Relaxed surfaces of BaKCu2Sb2 (P-3m1)

Miller indices refer to the conventional cell with roughly a = 4.5 Å, c = 10.1 Å. A slab's termination, or an adsorbate's site, needn't be the most stable one. Unless it was free, the lattice is the bulk crystal's, which may come from another functional.

A (0001) slab (4 Ba, 8 Cu, 4 K and 8 Sb atoms), relaxed in r2SCAN+rVV10:
24
Lattice="4.4327 0 0 0 7.6777 0 0 0 36.1291" pbc="T T F"
K 0 7.672 8.235
Cu 2.216 1.288 10.528
Sb 0 2.577 10.456
Cu 0 5.112 10.501
Sb 2.216 6.378 10.486
Ba 0 0.005 12.991
Ba 2.216 3.832 12.98
Sb 2.216 1.279 15.486
Cu 0 2.556 15.466
Sb 0 5.117 15.477
Cu 2.216 6.394 15.462
K 2.216 3.841 18.063
K 0 7.675 18.066
Sb 0 2.56 20.643
Cu 2.216 1.283 20.663
Cu 0 5.122 20.667
Sb 2.216 6.4 20.652
Ba 0 0.007 23.149
Ba 2.216 3.834 23.138
Cu 0 2.551 25.601
Sb 0 5.138 25.643
Cu 2.216 6.404 25.628
Sb 2.216 1.262 25.673
K 2.216 3.845 27.894

A (0001) slab (2 Ba, 4 Cu, 2 K and 4 Sb atoms), relaxed in r2SCAN+rVV10 with the first 6 atoms held:
12
Lattice="4.4327 0 0 -2.2163 3.8388 0 0 0 33.5437" pbc="T T F"
Ba 0 0 12.982
Sb 2.216 1.28 15.479
Cu 0 2.559 15.465
K 0 0 18.065
Sb 0 2.559 20.65
Cu 2.216 1.28 20.664
K 0 0 8.224
Cu 2.216 1.28 10.533
Sb 0 2.559 10.485
Ba 0 0 23.196
Sb 2.216 1.28 25.673
Cu 0 2.559 25.668

A (10-12) slab (5 Ba, 10 Cu, 5 K and 10 Sb atoms), relaxed in r2SCAN+rVV10:
30
Lattice="4.4327 0 0 0 12.7383 0 0 0 29.1442" pbc="T T F"
Sb 0 7.668 8.07
Cu 2.216 1.1 8.161
K 0 4.11 8.436
Ba 2.216 10.42 8.351
Sb 0 0.448 8.865
Cu 2.216 6.927 9.015
Cu 0 11.656 10.905
Sb 2.216 5.331 11.021
K 2.216 1.715 11.527
Ba 0 8.142 11.543
Cu 0 4.577 12.049
Sb 2.216 10.87 11.955
Cu 2.216 9.333 14.008
Sb 0 3.031 14.072
Ba 2.216 5.797 14.572
K 0 12.166 14.572
Cu 2.216 2.261 15.136
Sb 0 8.563 15.073
Cu 0 7.017 17.095
Sb 2.216 0.724 17.189
Ba 0 3.452 17.601
K 2.216 9.879 17.618
Sb 2.216 6.263 18.124
Cu 0 12.676 18.239
Cu 2.216 4.668 20.13
Sb 0 11.146 20.28
K 0 7.484 20.709
Ba 2.216 1.174 20.793
Cu 2.216 10.494 20.983
Sb 0 3.926 21.075

A (10-13) slab (10 Ba, 20 Cu, 10 K and 20 Sb atoms), relaxed in r2SCAN+rVV10:
60
Lattice="8.8654 0 0 2.2163 15.3606 0 0 0 28.5013" pbc="T T F"
K 8.865 3.783 7.85
Sb 4.433 6.943 8.295
Sb 8.866 7.138 8.276
Cu 2.191 6.119 9.053
Cu 6.674 6.117 9.052
Ba 2.238 9.658 9.088
Ba 6.628 9.656 9.091
Cu 6.652 13.03 9.617
Cu 2.213 13.054 9.636
Sb 8.867 12.232 10.144
Sb 4.431 12.264 10.166
K 2.257 0.473 10.549
K 6.609 0.461 10.551
Sb 2.236 4.085 10.624
Sb 6.629 4.083 10.623
Cu 4.433 3.148 11.526
Cu 8.865 3.16 11.498
Ba 8.865 6.745 11.737
Ba 4.433 6.735 11.761
Cu 4.432 10.337 11.836
Cu 8.866 10.324 11.836
Sb 2.221 9.338 12.693
Sb 6.644 9.338 12.694
K 2.214 12.949 13.045
K 6.652 12.948 13.047
Sb 4.433 1.24 13.226
Sb 8.865 1.239 13.193
Cu 2.213 0.273 14.106
Cu 6.653 0.273 14.106
Ba 2.216 3.848 14.251
Ba 6.649 3.848 14.251
Cu 2.22 7.423 14.395
Cu 6.645 7.423 14.395
Sb 4.433 6.457 15.308
Sb 8.865 6.456 15.275
K 4.435 10.107 15.457
K 8.863 10.109 15.454
Sb 4.428 13.719 15.808
Sb 8.87 13.718 15.807
Ba 8.865 0.961 16.74
Cu 2.217 12.72 16.665
Cu 6.649 12.733 16.666
Ba 4.433 0.951 16.764
Cu 4.433 4.536 17.003
Cu 8.865 4.549 16.976
Sb 2.197 3.611 17.877
Sb 6.669 3.613 17.879
K 2.176 7.223 17.952
K 6.689 7.235 17.951
Sb 2.218 10.793 18.336
Sb 6.647 10.825 18.357
Cu 4.436 10.003 18.865
Cu 8.862 10.027 18.885
Cu 2.241 1.578 19.449
Cu 6.624 1.579 19.449
Ba 4.411 13.399 19.414
Ba 8.887 13.4 19.41
Sb 4.432 0.558 20.226
Sb 8.865 0.753 20.206
K 4.433 3.913 20.651

A (11-24) slab (7 Ba, 14 Cu, 7 K and 14 Sb atoms), relaxed in r2SCAN+rVV10:
42
Lattice="7.6777 0 0 0 13.4875 0 0 0 25.8985" pbc="T T F"
Sb 1.307 0.507 7.828
K 0.06 3.902 7.859
Sb 6.413 7.46 7.928
Ba 7.589 10.75 7.859
Cu 6.624 0.276 8.445
Cu 1.113 7.014 8.353
Ba 3.8 9.066 9.522
Cu 2.451 12.475 9.459
K 3.86 2.321 9.595
Cu 5.288 5.873 9.582
Sb 4.972 12.348 9.632
Sb 2.74 5.685 9.678
Cu 6.386 10.945 11.193
Sb 1.275 10.97 11.196
Cu 1.316 4.33 11.3
Sb 6.42 4.274 11.298
Ba 0.009 7.642 11.301
K 0.05 0.897 11.376
Ba 3.839 6.203 12.949
Cu 2.54 9.512 12.879
Sb 5.102 9.543 12.881
K 3.839 12.947 12.949
Sb 2.576 2.864 13.018
Cu 5.138 2.895 13.02
K 7.627 11.51 14.522
Ba 7.669 4.765 14.598
Sb 1.257 8.133 14.601
Cu 6.361 8.077 14.598
Sb 6.403 1.437 14.702
Cu 1.292 1.462 14.706
Sb 4.938 6.722 16.22
Sb 2.706 0.059 16.266
Cu 2.39 6.533 16.317
K 3.818 10.086 16.303
Ba 3.878 3.34 16.376
Cu 5.227 13.42 16.44
Cu 6.564 5.393 17.545
Cu 1.054 12.131 17.453
Ba 0.089 1.657 18.039
Sb 1.264 4.947 17.971
K 7.618 8.505 18.039
Sb 6.371 11.9 18.071
